Relaxed structures from a DFT study of these cases:
- Br in place of one Ta atom in the top plane of the Ta(110) surface
- Br in place of one Ta atom 2.2 Å below the Ta(110) surface
- Br in place of one Ta atom 4.6 Å below the Ta(110) surface

They can include metastable forms, forms that only their symmetry keeps from distorting, and reference structures, such as a clean host or a free molecule. Many lattices were held, and may come from another functional. Learned potentials proposed many of the starting structures, and made any amorphous part.

A slab (1 Br and 47 Ta atoms), relaxed in rev-vdW-DF2 with the first 16 atoms held:
48
Lattice="8.0841 0 0 -2.6947 7.6218 0 0 0 25.2" pbc="T T F"
Ta 4.042 0 5.5
Ta 6.737 0.953 5.5
Ta 1.347 1.906 5.5
Ta 4.042 2.858 5.5
Ta -1.347 3.811 5.5
Ta 1.347 4.764 5.5
Ta 4.042 5.716 5.5
Ta -1.347 6.669 5.5
Ta 0 0 7.834
Ta 2.695 0.953 7.834
Ta 5.389 1.906 7.834
Ta 0 2.858 7.834
Ta 2.695 3.811 7.834
Ta 5.389 4.764 7.834
Ta 0 5.716 7.834
Ta 2.695 6.669 7.834
Ta 4.035 0.003 10.135
Ta 4.046 5.712 10.145
Ta 6.732 0.948 10.152
Ta 1.342 1.908 10.16
Ta 4.044 2.86 10.157
Ta -1.34 3.804 10.155
Ta 1.349 4.767 10.152
Ta -1.35 6.664 10.156
Ta 0.014 0.008 12.49
Ta 2.687 0.955 12.488
Ta 5.391 1.915 12.499
Ta -0.006 2.859 12.539
Ta 2.688 3.79 12.491
Ta 5.403 4.751 12.507
Ta -0.012 5.707 12.5
Ta 2.698 6.664 12.467
Ta 4.036 0 14.805
Ta 6.717 0.917 14.806
Ta 4.033 2.859 14.807
Ta 1.37 4.789 14.806
Ta 4.044 5.711 14.824
Ta -1.356 6.672 14.807
Ta 1.338 1.908 14.878
Ta -1.338 3.8 14.954
Ta -0.006 0.04 17.007
Ta 5.384 1.93 16.956
Ta 2.651 3.797 17.007
Ta -0.029 5.707 16.956
Ta 2.816 0.862 17.106
Ta 5.239 4.865 17.109
Ta 2.694 6.665 17.077
Br 1.088 2.086 18.732

A slab (1 Br and 47 Ta atoms), relaxed in rev-vdW-DF2 with the first 16 atoms held:
48
Lattice="8.0841 0 0 -2.6947 7.6218 0 0 0 25.2" pbc="T T F"
Ta 4.042 0 5.5
Ta 6.737 0.953 5.5
Ta 1.347 1.906 5.5
Ta 4.042 2.858 5.5
Ta -1.347 3.811 5.5
Ta 1.347 4.764 5.5
Ta 4.042 5.716 5.5
Ta -1.347 6.669 5.5
Ta 0 0 7.834
Ta 2.695 0.953 7.834
Ta 5.389 1.906 7.834
Ta 0 2.858 7.834
Ta 2.695 3.811 7.834
Ta 5.389 4.764 7.834
Ta 0 5.716 7.834
Ta 2.695 6.669 7.834
Ta 1.347 1.906 10.135
Ta 6.717 3.825 10.138
Ta 1.368 7.608 10.138
Ta 6.736 0.957 10.157
Ta 4.042 2.854 10.158
Ta 1.343 4.762 10.158
Ta 4.042 5.717 10.167
Ta -1.343 6.67 10.157
Ta 2.768 0.902 12.412
Ta -0.072 2.911 12.412
Ta 5.389 1.906 12.521
Ta 2.705 3.826 12.495
Ta 5.363 4.783 12.511
Ta 0 5.716 12.521
Ta 2.721 6.651 12.512
Ta 5.379 7.608 12.491
Br 1.334 1.888 14.374
Ta 6.679 3.854 14.832
Ta 1.406 7.582 14.833
Ta 6.736 0.965 14.919
Ta 4.038 2.846 14.923
Ta 1.338 4.758 14.922
Ta 4.043 5.716 14.915
Ta -1.335 6.675 14.92
Ta 2.723 0.936 16.985
Ta -0.018 2.874 16.977
Ta 5.403 4.753 17.146
Ta 0 5.718 17.15
Ta 2.679 6.679 17.15
Ta 5.393 1.906 17.15
Ta 2.743 3.878 17.191
Ta 5.343 7.555 17.188

A slab (1 Br and 47 Ta atoms), relaxed in rev-vdW-DF2 with the first 16 atoms held:
48
Lattice="8.0841 0 0 -2.6947 7.6218 0 0 0 25.2" pbc="T T F"
Ta 4.042 0 5.5
Ta 6.737 0.953 5.5
Ta 1.347 1.906 5.5
Ta 4.042 2.858 5.5
Ta -1.347 3.811 5.5
Ta 1.347 4.764 5.5
Ta 4.042 5.716 5.5
Ta -1.347 6.669 5.5
Ta 0 0 7.834
Ta 2.695 0.953 7.834
Ta 5.389 1.906 7.834
Ta 0 2.858 7.834
Ta 2.695 3.811 7.834
Ta 5.389 4.764 7.834
Ta 0 5.716 7.834
Ta 2.695 6.669 7.834
Ta 6.784 0.922 10.108
Ta 3.997 2.893 10.103
Ta -1.33 3.834 10.139
Ta 1.331 7.598 10.142
Ta 1.34 1.906 10.172
Ta 1.342 4.767 10.164
Ta 4.047 5.711 10.172
Ta -1.341 6.664 10.164
Br 5.314 1.82 12.202
Ta 2.66 0.944 12.543
Ta -0.001 2.853 12.546
Ta 2.649 3.83 12.521
Ta 5.392 4.758 12.546
Ta -0.001 5.708 12.54
Ta 2.705 6.634 12.543
Ta -2.657 7.581 12.522
Ta 6.743 0.949 14.884
Ta 1.348 1.902 14.86
Ta 4.047 2.856 14.882
Ta -1.327 3.83 14.912
Ta 1.356 4.755 14.863
Ta 4.048 5.709 14.859
Ta -1.35 6.668 14.864
Ta 1.337 7.597 14.901
Ta 2.697 0.949 17.109
Ta 5.393 1.902 17.093
Ta 0.009 2.849 17.114
Ta 2.691 3.81 17.105
Ta 5.388 4.762 17.114
Ta 0.005 5.712 17.129
Ta 2.7 6.663 17.109
Ta -2.684 7.611 17.105
